Relaxed structures: Cu(001) on YF3(010) (β-YF3 structure)

The metal film is strained to fit the substrate, and the learned potential PET-MAD placed it. DFT then relaxed the substrate's upper half and the film's two nearest planes, with the rest of the film rigid.

The substrate's slab alone (48 F and 16 Y atoms), relaxed in r2SCAN+rVV10:
64
Lattice="4.3468 6.3644 0 -4.3468 6.3644 0 0 0 31.5404" pbc="T T F"
F -0.607 1.011 5.5
F -1.57 4.194 5.5
F 2.777 4.194 5.5
F -0.607 7.376 5.5
F 0.452 3.318 6.714
F -2.629 6.5 6.714
F 1.718 6.5 6.714
F 0.452 9.683 6.714
Y -0.35 5.563 6.757
Y -1.827 8.745 6.757
Y 2.52 8.745 6.757
Y -0.35 11.927 6.757
F -0.559 1.054 8.074
F -1.617 4.236 8.074
F 2.729 4.236 8.074
F -0.559 7.418 8.074
F 0.527 5.321 8.892
F -2.703 8.503 8.891
F 1.644 8.503 8.891
F 0.527 11.685 8.892
Y 0.281 0.831 10.19
F -0.378 3.042 10.198
Y -2.457 4.013 10.191
Y 1.89 4.013 10.191
F -1.797 6.225 10.198
F 2.55 6.225 10.198
Y 0.281 7.196 10.19
F -0.378 9.407 10.198
F 0.514 5.308 11.468
F -2.687 8.49 11.468
F 1.66 8.49 11.468
F 0.514 11.672 11.468
F -0.514 1.056 12.332
F -1.66 4.239 12.332
F 2.687 4.239 12.332
F -0.514 7.421 12.332
F 0.376 3.32 13.6
Y -0.283 5.531 13.607
F -2.551 6.502 13.6
F 1.796 6.502 13.6
Y -1.892 8.713 13.607
Y 2.455 8.713 13.607
F 0.376 9.684 13.6
Y -0.283 11.895 13.607
F -0.529 1.04 14.906
F -1.647 4.222 14.906
F 2.7 4.222 14.906
F -0.53 7.404 14.906
F 0.556 5.306 15.72
F -2.733 8.488 15.72
F 1.614 8.488 15.72
F 0.556 11.67 15.72
Y 0.347 0.795 17.037
Y -2.524 3.978 17.036
Y 1.823 3.978 17.036
Y 0.347 7.16 17.037
F -0.456 3.04 17.08
F -1.721 6.222 17.08
F 2.625 6.222 17.08
F -0.456 9.405 17.08
F 0.604 5.347 18.293
F -2.781 8.529 18.293
F 1.566 8.529 18.293
F 0.603 11.711 18.293

The strained film alone (36 Cu atoms), relaxed in r2SCAN+rVV10:
36
Lattice="4.3468 6.3644 0 -4.3468 6.3644 0 0 0 31.5404" pbc="T T F"
Cu 0.389 1.879 20.428
Cu -1.543 3.293 20.428
Cu 1.838 4 20.428
Cu -0.094 5.414 20.428
Cu 3.287 6.122 20.428
Cu -2.026 6.829 20.428
Cu 1.355 7.536 20.428
Cu -0.577 8.95 20.428
Cu 0.872 11.072 20.428
Cu 0.147 3.648 22.204
Cu -1.785 5.062 22.204
Cu 1.596 5.769 22.204
Cu -3.717 6.477 22.204
Cu -0.336 7.184 22.204
Cu 3.045 7.891 22.204
Cu -2.268 8.598 22.204
Cu 1.113 9.305 22.204
Cu -0.819 10.72 22.204
Cu 0.389 1.882 24.048
Cu -1.543 3.296 24.048
Cu 1.838 4.003 24.048
Cu -0.094 5.417 24.048
Cu 3.286 6.125 24.048
Cu -2.026 6.832 24.048
Cu 1.355 7.539 24.048
Cu -0.577 8.953 24.048
Cu 0.872 11.075 24.048
Cu 0.147 3.649 25.828
Cu -1.785 5.064 25.828
Cu 1.596 5.771 25.828
Cu -3.717 6.478 25.828
Cu -0.336 7.185 25.828
Cu 3.045 7.892 25.828
Cu -2.268 8.599 25.828
Cu 1.113 9.307 25.828
Cu -0.819 10.721 25.828
